Relaxed structures from a DFT study of these cases:
- tetrakis(dimethylamido)hafnium adsorbed on a full inhibitor layer of trimethoxy(propyl)silane (bound by Si(nPr)(OMe)3 + H* → SiC5H13O2* + CH4O; 1.8 per nm²) on TiN(111), with a full layer of O in the places of the next N, and H on one O in three
- the reaction O-H* + Hf(NMe2)4 → O-Hf(NMe2)3* + HNMe2 (Hf(NMe2)4 = tetrakis(dimethylamido)hafnium) at a full inhibitor layer of trimethoxy(propyl)silane (bound by Si(nPr)(OMe)3 + H* → SiC5H13O2* + CH4O; 1.8 per nm²) on TiN(111), with a full layer of O in the places of the next N, and H on one O in three
- the reaction O-[C5H13O2Si]* + Hf(NMe2)4 → O-Hf(NMe2)3* + [C5H13O2Si]NMe2 (Hf(NMe2)4 = tetrakis(dimethylamido)hafnium) at a full inhibitor layer of trimethoxy(propyl)silane (bound by Si(nPr)(OMe)3 + H* → SiC5H13O2* + CH4O; 1.8 per nm²) on TiN(111), with a full layer of O in the places of the next N, and H on one O in three
- tetrakis(dimethylamido)hafnium adsorbed on a full inhibitor layer of trimethoxy(propyl)silane (bound by Si(nPr)(OMe)3 + H* → SiC5H13O2* + CH4O; 1.8 per nm²), less one molecule per cell, on TiN(111), with a full layer of O in the places of the next N, and H on one O in three
- the reaction O-H* + Hf(NMe2)4 → O-Hf(NMe2)3* + HNMe2 (Hf(NMe2)4 = tetrakis(dimethylamido)hafnium) at a full inhibitor layer of trimethoxy(propyl)silane (bound by Si(nPr)(OMe)3 + H* → SiC5H13O2* + CH4O; 1.8 per nm²), less one molecule per cell, on TiN(111), with a full layer of O in the places of the next N, and H on one O in three

They can include metastable forms and reference structures, such as a clean host or a free molecule. Learned potentials proposed many of the starting structures, and made any amorphous part.

A slab (C18H55HfN67O46Si2Ti84), relaxed in r2SCAN+rVV10 with the first 84 atoms held:
273
Lattice="13.6884 0 0 -6.8442 11.8545 0 0 0 30" pbc="T T F"
O 4.563 0 6
O 1.629 0.565 6
O 12.385 1.129 6
O 9.452 1.694 6
O 6.518 2.258 6
O 3.585 2.823 6
O 0.652 3.387 6
O -2.281 3.952 6
O 8.474 4.516 6
O 5.541 5.081 6
O 2.607 5.645 6
O -0.326 6.21 6
O -3.259 6.774 6
O 7.496 7.339 6
O 4.563 7.903 6
O 1.63 8.467 6
O -1.304 9.032 6
O -4.237 9.597 6
O 6.518 10.161 6
O 3.585 10.726 6
O 0.652 11.29 6
Ti 9.126 0 6.95
Ti 6.192 0.565 6.95
Ti 3.259 1.129 6.95
Ti 0.326 1.694 6.95
Ti 11.081 2.258 6.95
Ti 8.148 2.823 6.95
Ti 5.215 3.387 6.95
Ti 2.281 3.952 6.95
Ti -0.652 4.516 6.95
Ti 10.103 5.081 6.95
Ti 7.17 5.645 6.95
Ti 4.237 6.21 6.95
Ti 1.304 6.774 6.95
Ti -1.63 7.339 6.95
Ti -4.563 7.903 6.95
Ti 6.192 8.467 6.95
Ti 3.259 9.032 6.95
Ti 0.326 9.597 6.95
Ti -2.607 10.161 6.95
Ti -5.541 10.726 6.95
Ti 5.215 11.29 6.95
N 0 0 8.169
N 10.755 0.565 8.169
N 7.822 1.129 8.169
N 4.889 1.694 8.169
N 1.956 2.258 8.169
N -0.978 2.823 8.169
N 9.777 3.387 8.169
N 6.844 3.952 8.169
N 3.911 4.516 8.169
N 0.978 5.081 8.169
N -1.956 5.645 8.169
N 8.8 6.21 8.169
N 5.866 6.774 8.169
N 2.933 7.339 8.169
N 0 7.903 8.169
N -2.933 8.467 8.169
N 7.822 9.032 8.169
N 4.889 9.597 8.169
N 1.956 10.161 8.169
N -0.978 10.726 8.169
N -3.911 11.29 8.169
Ti 4.563 0 9.389
Ti 1.629 0.565 9.389
Ti 12.385 1.129 9.389
Ti 9.452 1.694 9.389
Ti 6.518 2.258 9.389
Ti 3.585 2.823 9.389
Ti 0.652 3.387 9.389
Ti -2.281 3.952 9.389
Ti 8.474 4.516 9.389
Ti 5.541 5.081 9.389
Ti 2.607 5.645 9.389
Ti -0.326 6.21 9.389
Ti -3.259 6.774 9.389
Ti 7.496 7.339 9.389
Ti 4.563 7.903 9.389
Ti 1.63 8.467 9.389
Ti -1.304 9.032 9.389
Ti -4.237 9.597 9.389
Ti 6.518 10.161 9.389
Ti 3.585 10.726 9.389
Ti 0.652 11.29 9.389
N 6.198 0.564 10.612
N 3.265 1.127 10.615
N 0.324 1.698 10.614
N 11.081 2.255 10.613
N 8.147 2.82 10.617
N 5.215 3.39 10.612
N 2.286 3.949 10.613
N -0.648 4.511 10.609
N 10.107 5.081 10.616
N 7.174 5.649 10.612
N 4.238 6.209 10.61
N 1.305 6.773 10.614
N -1.622 7.337 10.613
N 9.126 7.898 10.611
N 6.192 8.471 10.611
N 3.264 9.03 10.613
N 0.328 9.595 10.61
N -2.605 10.155 10.609
N -5.539 10.728 10.614
N 5.217 11.29 10.615
N 2.282 11.85 10.61
Ti 10.745 0.568 11.849
Ti 7.837 1.122 11.843
Ti 4.906 1.695 11.831
Ti 1.96 2.249 11.82
Ti 9.779 3.384 11.827
Ti 6.855 3.957 11.84
Ti 0.986 5.081 11.83
Ti -1.942 5.643 11.842
Ti 5.862 6.783 11.841
Ti 2.938 7.338 11.829
Ti 0.016 7.905 11.84
Ti -2.926 8.455 11.836
Ti 7.825 9.026 11.831
Ti 4.89 9.594 11.841
Ti 1.958 10.149 11.846
Ti -0.971 10.724 11.834
Ti -3.897 11.286 11.842
Ti -6.842 11.851 11.836
Ti -0.991 2.824 11.853
Ti 3.909 4.525 11.852
Ti 8.802 6.199 11.857
N 4.556 0.001 13.055
N 1.631 0.569 13.068
N 12.403 1.134 13.057
N 9.457 1.701 13.08
N 6.511 2.256 13.062
N 3.587 2.817 13.069
N 0.662 3.388 13.07
N -2.273 3.942 13.066
N 8.481 4.521 13.069
N 5.536 5.062 13.054
N 2.615 5.639 13.063
N -0.33 6.2 13.065
N -3.267 6.773 13.059
N 7.511 7.327 13.066
N 4.563 7.9 13.073
N 1.619 8.458 13.062
N -1.294 9.021 13.068
N -4.236 9.605 13.053
N 6.52 10.157 13.071
N 3.605 10.724 13.054
N 0.657 11.306 13.066
Ti 6.118 0.533 14.249
Ti 8.104 2.857 14.183
Ti 10.17 5.088 14.194
Ti 7.097 5.626 14.245
Ti 4.29 6.174 14.241
Ti 1.294 6.713 14.189
Ti 6.258 8.42 14.238
Ti 3.218 9.061 14.182
Ti 0.336 9.667 14.243
Ti 2.333 11.8 14.247
Ti 3.255 1.135 14.289
Ti 0.343 1.7 14.306
Ti 11.126 2.205 14.255
Ti 5.211 3.382 14.32
Ti 2.276 3.945 14.3
Ti -0.642 4.512 14.311
Ti -1.703 7.313 14.262
Ti -4.551 7.988 14.254
Ti -2.599 10.153 14.251
Ti -5.536 10.732 14.279
Ti 5.237 11.366 14.256
O 0.013 0.003 15.267
O 10.754 0.556 15.29
O 4.899 1.691 15.279
O 1.968 2.257 15.274
O -0.97 2.819 15.265
O 6.854 3.939 15.272
O 3.912 4.512 15.26
O 0.983 5.082 15.274
O -1.949 5.634 15.277
O 5.866 6.78 15.287
O -2.932 8.465 15.269
O 7.827 9.034 15.268
O 1.963 10.144 15.272
O -0.979 10.718 15.279
O -3.894 11.278 15.302
O 7.822 1.119 15.357
O 8.809 6.217 15.358
O -0.004 7.9 15.366
O 4.907 9.592 15.353
O 9.748 3.404 15.519
O 2.917 7.365 15.516
H 8.003 1.295 16.302
H 8.844 6.032 16.313
H 0.211 7.825 16.316
H 4.76 9.419 16.301
H -3.35 10.952 16.943
H 6.771 10.51 16.984
Si 9.664 3.489 17.156
H -1.593 3.627 17.249
Si 2.954 7.484 17.154
H 2.163 4.71 17.336
H 4.593 5.735 17.291
H -1.477 9.454 17.264
H -1.138 11.783 17.314
H 3.579 10.908 17.416
H 4.144 3.283 17.464
H 6.914 5.624 17.464
H 13.126 0.913 17.597
O 8.808 2.136 17.607
O 3.743 8.855 17.643
O 8.796 4.794 17.667
O 1.379 7.645 17.653
H -1.124 6.044 17.83
H -3.014 8.736 17.767
H 2.073 10.1 17.848
H 4.456 1.039 17.894
H 6.908 3.904 17.85
H -2.854 6.316 17.877
H 7.909 9.553 17.893
N -2.94 10.843 17.899
C 11.311 3.549 18.006
C 7.415 4.849 18.046
C 3.776 6.035 17.954
C -2.29 9.515 17.992
C 3.151 10.105 18.02
C 7.07 10.259 18.001
C 4.915 0.063 18.055
C 2.842 4.835 18.185
C 3.618 3.542 18.386
H 11.447 2.555 18.451
C -1.998 6.021 18.486
H 6.252 9.732 18.513
C -0.342 0.67 18.643
H 2.95 2.715 18.643
N -6.207 11.462 18.716
H 4.242 6.349 18.896
H 7.897 0.992 19.032
C 8.696 1.733 18.962
C 1.092 7.733 19.044
H -1.904 9.374 19.004
H 5.346 0.007 19.06
H 12.403 0.378 19.131
H 0.033 1.573 19.13
C -2.192 4.632 19.079
H 2.208 5.03 19.058
H 7.361 5.099 19.11
H 3.367 10.281 19.078
H 4.357 3.645 19.188
H 0.399 8.562 19.21
H 9.629 1.279 19.31
H -1.867 6.769 19.274
H 0.628 6.807 19.386
Hf -4.425 11.185 19.524
H 8.447 2.577 19.614
H 1.997 7.916 19.633
H -1.315 4.378 19.687
H 7.758 8.31 19.729
H 10.641 4.643 19.766
H 9.22 7.373 20.077
C 8.587 8.202 20.427
N -4.339 9.431 20.534
H 4.932 1.37 20.668
N 2.919 0.803 20.814
H 0.874 0.475 21.268
C 4.061 1.531 21.304
H 3.867 2.611 21.321
H -2.6 8.467 21.257
H 8.171 7.909 21.402
H 1.418 2.136 21.514
C -3.28 9.292 21.518
C 1.727 1.084 21.603
H -2.685 10.209 21.591
H 4.323 1.228 22.33
H -3.68 9.082 22.521
H 1.882 0.86 22.668

A slab (C18H55HfN67O46Si2Ti84), relaxed in r2SCAN+rVV10 with the first 84 atoms held:
273
Lattice="13.6884 0 0 -6.8442 11.8545 0 0 0 30" pbc="T T F"
O 4.563 0 6
O 1.629 0.565 6
O 12.385 1.129 6
O 9.452 1.694 6
O 6.518 2.258 6
O 3.585 2.823 6
O 0.652 3.387 6
O -2.281 3.952 6
O 8.474 4.516 6
O 5.541 5.081 6
O 2.607 5.645 6
O -0.326 6.21 6
O -3.259 6.774 6
O 7.496 7.339 6
O 4.563 7.903 6
O 1.63 8.467 6
O -1.304 9.032 6
O -4.237 9.597 6
O 6.518 10.161 6
O 3.585 10.726 6
O 0.652 11.29 6
Ti 9.126 0 6.95
Ti 6.192 0.565 6.95
Ti 3.259 1.129 6.95
Ti 0.326 1.694 6.95
Ti 11.081 2.258 6.95
Ti 8.148 2.823 6.95
Ti 5.215 3.387 6.95
Ti 2.281 3.952 6.95
Ti -0.652 4.516 6.95
Ti 10.103 5.081 6.95
Ti 7.17 5.645 6.95
Ti 4.237 6.21 6.95
Ti 1.304 6.774 6.95
Ti -1.63 7.339 6.95
Ti -4.563 7.903 6.95
Ti 6.192 8.467 6.95
Ti 3.259 9.032 6.95
Ti 0.326 9.597 6.95
Ti -2.607 10.161 6.95
Ti -5.541 10.726 6.95
Ti 5.215 11.29 6.95
N 0 0 8.169
N 10.755 0.565 8.169
N 7.822 1.129 8.169
N 4.889 1.694 8.169
N 1.956 2.258 8.169
N -0.978 2.823 8.169
N 9.777 3.387 8.169
N 6.844 3.952 8.169
N 3.911 4.516 8.169
N 0.978 5.081 8.169
N -1.956 5.645 8.169
N 8.8 6.21 8.169
N 5.866 6.774 8.169
N 2.933 7.339 8.169
N 0 7.903 8.169
N -2.933 8.467 8.169
N 7.822 9.032 8.169
N 4.889 9.597 8.169
N 1.956 10.161 8.169
N -0.978 10.726 8.169
N -3.911 11.29 8.169
Ti 4.563 0 9.389
Ti 1.629 0.565 9.389
Ti 12.385 1.129 9.389
Ti 9.452 1.694 9.389
Ti 6.518 2.258 9.389
Ti 3.585 2.823 9.389
Ti 0.652 3.387 9.389
Ti -2.281 3.952 9.389
Ti 8.474 4.516 9.389
Ti 5.541 5.081 9.389
Ti 2.607 5.645 9.389
Ti -0.326 6.21 9.389
Ti -3.259 6.774 9.389
Ti 7.496 7.339 9.389
Ti 4.563 7.903 9.389
Ti 1.63 8.467 9.389
Ti -1.304 9.032 9.389
Ti -4.237 9.597 9.389
Ti 6.518 10.161 9.389
Ti 3.585 10.726 9.389
Ti 0.652 11.29 9.389
N 6.199 0.564 10.611
N 3.266 1.127 10.614
N 0.323 1.696 10.613
N 11.081 2.254 10.612
N 8.148 2.821 10.617
N 5.217 3.391 10.612
N 2.287 3.951 10.611
N -0.649 4.512 10.609
N 10.107 5.081 10.617
N 7.174 5.649 10.614
N 4.24 6.209 10.611
N 1.306 6.774 10.613
N -1.622 7.338 10.613
N 9.125 7.899 10.613
N 6.191 8.47 10.613
N 3.264 9.03 10.614
N 0.328 9.596 10.61
N -2.606 10.154 10.608
N -5.54 10.727 10.614
N 5.216 11.288 10.617
N 2.283 11.85 10.61
Ti 10.745 0.568 11.849
Ti 7.837 1.121 11.843
Ti 4.909 1.697 11.828
Ti 1.957 2.251 11.813
Ti -0.992 2.824 11.85
Ti 9.781 3.386 11.829
Ti 6.857 3.956 11.842
Ti 0.986 5.082 11.828
Ti -1.943 5.646 11.844
Ti 5.863 6.783 11.846
Ti 2.942 7.339 11.828
Ti 0.017 7.903 11.839
Ti -2.926 8.455 11.836
Ti 7.821 9.026 11.835
Ti 4.889 9.592 11.845
Ti 1.958 10.149 11.845
Ti -0.972 10.727 11.834
Ti -3.899 11.285 11.838
Ti 6.845 11.85 11.84
Ti 3.911 4.521 11.852
Ti 8.803 6.199 11.86
N -2.285 11.853 13.05
N 1.625 0.567 13.062
N 12.402 1.13 13.057
N 9.457 1.699 13.079
N 6.512 2.256 13.065
N 3.588 2.822 13.062
N 0.663 3.387 13.064
N -2.273 3.943 13.065
N 8.483 4.521 13.073
N 5.539 5.06 13.057
N 2.617 5.637 13.06
N -0.331 6.203 13.063
N -3.266 6.776 13.06
N 7.509 7.328 13.071
N 4.562 7.899 13.077
N 1.62 8.459 13.059
N -1.297 9.024 13.066
N -4.238 9.607 13.056
N 6.519 10.157 13.079
N 3.604 10.72 13.06
N 0.657 11.31 13.065
Ti 3.255 1.139 14.247
Ti 8.108 2.854 14.185
Ti 10.174 5.092 14.196
Ti 4.288 6.171 14.242
Ti 1.3 6.711 14.182
Ti 6.251 8.421 14.247
Ti 3.215 9.053 14.191
Ti 0.33 9.674 14.235
Ti 2.334 11.799 14.249
Ti 6.117 0.532 14.253
Ti 0.338 1.7 14.302
Ti 11.129 2.204 14.251
Ti 5.212 3.383 14.324
Ti 2.277 3.945 14.301
Ti -0.643 4.513 14.298
Ti 7.099 5.625 14.252
Ti -1.701 7.315 14.26
Ti -4.553 7.986 14.253
Ti -2.602 10.155 14.263
Ti -5.54 10.733 14.294
Ti 5.237 11.361 14.267
O 0.017 0.007 15.278
O 10.752 0.558 15.288
O 4.891 1.687 15.278
O 1.962 2.26 15.261
O -0.969 2.824 15.26
O 6.856 3.936 15.273
O 3.909 4.502 15.27
O 0.99 5.078 15.27
O -1.942 5.644 15.289
O 5.871 6.775 15.288
O -2.93 8.47 15.267
O 7.823 9.042 15.271
O 1.955 10.143 15.265
O -0.987 10.72 15.282
O -3.893 11.287 15.283
O 7.826 1.12 15.365
O 8.812 6.216 15.363
O 0.011 7.917 15.356
O 4.889 9.59 15.376
O 9.77 3.386 15.508
O 2.923 7.317 15.502
H 8.021 1.271 16.31
H 8.879 6.025 16.317
H 0.26 7.909 16.298
H 4.674 9.457 16.318
H -3.107 11.479 16.861
Si 9.74 3.457 17.149
H 4.698 5.758 17.221
Si 2.888 7.372 17.157
H 6.724 10.34 17.234
H 3.513 1.974 17.329
H -1.663 4.17 17.254
H 7.355 7.944 17.317
H 5.625 0.979 17.446
H 12.137 1.609 17.414
H -0.43 6.284 17.437
H 2.053 1.003 17.474
H 6.979 5.556 17.523
H -3.02 8.704 17.473
O 8.902 2.108 17.628
O 3.491 8.84 17.599
H 3.174 10.872 17.574
O 8.893 4.782 17.658
H 0.986 5.294 17.726
O 1.319 7.367 17.674
H 7.044 3.82 17.779
H -1.326 8.451 17.846
N -3.011 11.794 17.847
C 3.032 1.187 17.915
H 0.46 2.912 17.881
C 11.406 3.583 17.941
H 2.846 4.264 17.94
H 1.728 9.913 17.916
C 7.514 4.764 18.048
C 3.981 6.104 17.971
C 0.503 6.226 18
H -1.003 11.151 17.972
C 5.261 0.206 18.128
C 2.801 9.986 18.095
H -2.537 7.195 18.229
C -2.34 8.276 18.231
C 12.127 2.274 18.282
C 7.005 10.391 18.291
C 7.688 8.077 18.354
H 8.53 7.407 18.542
H -6.363 11.426 18.476
N 8.072 9.451 18.6
C -0.131 2.551 18.727
H 5.085 3.587 18.685
C 3.359 4.893 18.674
H 4.56 6.68 18.704
H -2.393 4.193 18.847
H 6.115 10.207 18.912
H 2.926 1.504 18.954
C 8.691 1.817 19.004
H 6.863 7.778 19.016
H 0.354 1.657 19.124
H 11.585 1.746 19.076
H 7.452 4.931 19.126
H 0.288 6.247 19.07
H 5.37 0.551 19.159
H 8.985 0.783 19.197
H 2.994 10.076 19.168
Hf -3.915 10.271 19.228
H 7.634 1.945 19.25
C 4.41 4.061 19.4
H 2.605 5.219 19.397
H -0.107 3.316 19.512
N -2.53 8.878 19.544
H 9.28 2.473 19.652
H 3.952 3.272 20.003
H 5.009 4.686 20.068
H -0.589 8.525 20.281
C -1.643 8.36 20.552
H -1.778 7.277 20.684
N -4.276 11.298 20.922
H -6.366 11.297 21.028
H -2.184 11.44 21.146
H -1.832 8.844 21.512
H 1.239 0.933 21.615
H 3.774 1.037 21.645
C -5.507 11.693 21.571
C -3.105 11.792 21.625
H -5.554 11.318 22.602
H -3.08 11.439 22.666

A slab (C18H55HfN67O46Si2Ti84), relaxed in r2SCAN+rVV10 with the first 84 atoms held:
273
Lattice="13.6884 0 0 -6.8442 11.8545 0 0 0 30" pbc="T T F"
O 4.563 0 6
O 1.629 0.565 6
O 12.385 1.129 6
O 9.452 1.694 6
O 6.518 2.258 6
O 3.585 2.823 6
O 0.652 3.387 6
O -2.281 3.952 6
O 8.474 4.516 6
O 5.541 5.081 6
O 2.607 5.645 6
O -0.326 6.21 6
O -3.259 6.774 6
O 7.496 7.339 6
O 4.563 7.903 6
O 1.63 8.467 6
O -1.304 9.032 6
O -4.237 9.597 6
O 6.518 10.161 6
O 3.585 10.726 6
O 0.652 11.29 6
Ti 9.126 0 6.95
Ti 6.192 0.565 6.95
Ti 3.259 1.129 6.95
Ti 0.326 1.694 6.95
Ti 11.081 2.258 6.95
Ti 8.148 2.823 6.95
Ti 5.215 3.387 6.95
Ti 2.281 3.952 6.95
Ti -0.652 4.516 6.95
Ti 10.103 5.081 6.95
Ti 7.17 5.645 6.95
Ti 4.237 6.21 6.95
Ti 1.304 6.774 6.95
Ti -1.63 7.339 6.95
Ti -4.563 7.903 6.95
Ti 6.192 8.467 6.95
Ti 3.259 9.032 6.95
Ti 0.326 9.597 6.95
Ti -2.607 10.161 6.95
Ti -5.541 10.726 6.95
Ti 5.215 11.29 6.95
N 0 0 8.169
N 10.755 0.565 8.169
N 7.822 1.129 8.169
N 4.889 1.694 8.169
N 1.956 2.258 8.169
N -0.978 2.823 8.169
N 9.777 3.387 8.169
N 6.844 3.952 8.169
N 3.911 4.516 8.169
N 0.978 5.081 8.169
N -1.956 5.645 8.169
N 8.8 6.21 8.169
N 5.866 6.774 8.169
N 2.933 7.339 8.169
N 0 7.903 8.169
N -2.933 8.467 8.169
N 7.822 9.032 8.169
N 4.889 9.597 8.169
N 1.956 10.161 8.169
N -0.978 10.726 8.169
N -3.911 11.29 8.169
Ti 4.563 0 9.389
Ti 1.629 0.565 9.389
Ti 12.385 1.129 9.389
Ti 9.452 1.694 9.389
Ti 6.518 2.258 9.389
Ti 3.585 2.823 9.389
Ti 0.652 3.387 9.389
Ti -2.281 3.952 9.389
Ti 8.474 4.516 9.389
Ti 5.541 5.081 9.389
Ti 2.607 5.645 9.389
Ti -0.326 6.21 9.389
Ti -3.259 6.774 9.389
Ti 7.496 7.339 9.389
Ti 4.563 7.903 9.389
Ti 1.63 8.467 9.389
Ti -1.304 9.032 9.389
Ti -4.237 9.597 9.389
Ti 6.518 10.161 9.389
Ti 3.585 10.726 9.389
Ti 0.652 11.29 9.389
N 6.198 0.565 10.61
N 3.266 1.125 10.617
N 0.323 1.697 10.61
N 11.081 2.254 10.611
N 8.148 2.82 10.615
N 5.216 3.389 10.612
N 2.285 3.948 10.61
N -0.648 4.512 10.607
N 10.108 5.081 10.615
N 7.175 5.649 10.612
N 4.238 6.206 10.609
N 1.303 6.777 10.612
N -1.622 7.339 10.613
N 9.126 7.898 10.61
N 6.193 8.47 10.609
N 3.267 9.03 10.613
N 0.327 9.598 10.609
N -2.607 10.156 10.611
N -5.537 10.728 10.615
N 5.216 11.289 10.615
N 2.281 11.849 10.608
Ti 10.742 0.567 11.843
Ti 7.84 1.122 11.837
Ti 4.905 1.688 11.835
Ti 1.956 2.243 11.818
Ti -0.99 2.826 11.846
Ti 9.78 3.386 11.826
Ti 6.859 3.955 11.835
Ti 0.988 5.084 11.824
Ti -1.943 5.645 11.841
Ti 5.863 6.783 11.837
Ti 2.938 7.338 11.825
Ti 0.012 7.909 11.842
Ti -2.932 8.461 11.839
Ti 7.828 9.028 11.836
Ti 4.897 9.593 11.849
Ti 1.96 10.148 11.838
Ti -0.98 10.73 11.84
Ti -3.897 11.285 11.843
Ti -6.839 11.853 11.837
Ti 3.908 4.517 11.853
Ti 8.804 6.198 11.856
N 1.63 0.57 13.072
N 12.402 1.129 13.056
N 9.457 1.699 13.074
N 6.513 2.256 13.062
N 3.59 2.827 13.061
N 0.663 3.387 13.065
N -2.271 3.944 13.06
N 8.482 4.521 13.068
N 5.543 5.062 13.053
N 2.616 5.639 13.057
N -0.33 6.201 13.062
N -3.263 6.775 13.061
N 7.509 7.327 13.067
N 4.561 7.897 13.072
N 1.622 8.458 13.058
N -1.292 9.017 13.067
N -4.232 9.61 13.066
N 6.502 10.152 13.068
N 3.6 10.722 13.057
N 0.658 11.309 13.063
N -2.295 11.853 13.071
Ti 11.121 2.21 14.245
Ti 8.114 2.854 14.185
Ti 10.17 5.084 14.196
Ti 4.284 6.177 14.24
Ti 1.301 6.711 14.187
Ti 3.217 9.051 14.193
Ti 0.346 9.668 14.24
Ti -2.555 10.116 14.248
Ti -5.608 10.71 14.234
Ti 2.33 11.802 14.249
Ti 6.118 0.535 14.263
Ti 3.269 1.198 14.252
Ti 0.34 1.698 14.316
Ti 5.219 3.393 14.329
Ti 2.274 3.951 14.294
Ti -0.644 4.514 14.303
Ti 7.106 5.626 14.251
Ti -1.702 7.312 14.275
Ti -4.549 7.981 14.254
Ti 6.25 8.412 14.252
Ti 5.23 11.362 14.272
O -0.971 2.826 15.244
O 3.916 4.509 15.245
O 0.01 0.009 15.264
O 10.749 0.56 15.278
O 4.903 1.698 15.265
O 1.958 2.261 15.266
O 6.859 3.94 15.269
O 0.983 5.083 15.274
O -1.942 5.637 15.277
O 5.866 6.772 15.278
O 0.007 7.915 15.345
O -2.929 8.465 15.271
O 7.821 9.035 15.252
O 1.964 10.143 15.266
O -0.965 10.718 15.253
O 7.824 1.122 15.354
O 8.815 6.213 15.357
O 4.898 9.587 15.362
O -3.922 11.28 15.4
O 9.773 3.386 15.503
O 2.922 7.319 15.497
H 8.001 1.301 16.303
H 8.896 6.004 16.31
H 0.274 7.909 16.289
H 4.705 9.413 16.308
H -4.013 11.238 16.365
Si 9.727 3.44 17.158
Si 2.883 7.37 17.161
H 7.061 10.141 17.237
H 12.101 1.563 17.278
H -1.72 4.21 17.324
H 2.447 4.366 17.283
H 4.665 5.803 17.337
H -4.706 8.516 17.26
H 0.417 2.991 17.481
H 4.691 3.334 17.523
H -2.122 10.719 17.479
H 3.048 10.743 17.49
H 5.473 0.46 17.584
O 8.832 2.116 17.585
O 8.919 4.799 17.626
H 7.055 5.688 17.571
O 1.308 7.549 17.623
O 3.648 8.767 17.581
H 0.405 5.669 17.731
C 11.394 3.515 17.949
H 7.022 3.954 17.902
C 3.774 5.954 17.959
C 12.202 2.221 18.144
C 7.565 4.879 18.097
C -1.534 11.371 18.127
C 3.06 4.605 18.154
C 3.104 9.928 18.216
C 0.468 6.598 18.299
C -4.639 8.698 18.337
C 7.219 10.261 18.313
H -0.55 10.886 18.251
C -0.014 2.534 18.375
C 4.04 3.464 18.391
H -0.525 7.042 18.375
H 0.572 1.641 18.607
H 3.518 2.517 18.555
H -3.593 8.542 18.628
H 2.103 9.726 18.6
H 6.901 11.271 18.583
N -5.078 10.047 18.674
H 6.556 9.54 18.824
H 8.082 0.771 18.926
C 8.69 1.675 18.935
H 11.27 4.027 18.912
H 4.149 6.324 18.922
H 8.445 7.934 18.853
H 11.802 1.667 19.002
H 2.374 4.673 19.003
H 3.768 10.207 19.037
H 0.105 3.237 19.206
H 7.579 5.097 19.167
H 4.668 3.664 19.267
H 0.849 6.401 19.302
H 9.665 1.448 19.372
N -2.197 11.571 19.392
H 8.185 2.43 19.544
H 5.7 1.451 20.014
Hf -3.98 10.964 20.129
C 5.465 0.428 20.349
H -1.767 8.935 20.496
H -0.425 11.763 20.537
N 1.809 0.6 21.019
H -0.287 0.906 20.952
H 1.485 2.685 20.967
H 3.176 2.187 21.066
H 7.062 11.078 21.139
H -2.682 7.599 21.22
H 4.954 0.511 21.318
C 0.463 0.254 21.427
C 2.168 1.944 21.406
C -2.368 8.647 21.363
N -3.497 9.537 21.521
H -1.708 8.667 22.245
H 0.329 0.331 22.517
H 2.133 2.075 22.499
H -4.664 8.184 22.663
C -4.264 9.21 22.701
H -5.11 9.892 22.82
H -3.655 9.282 23.616
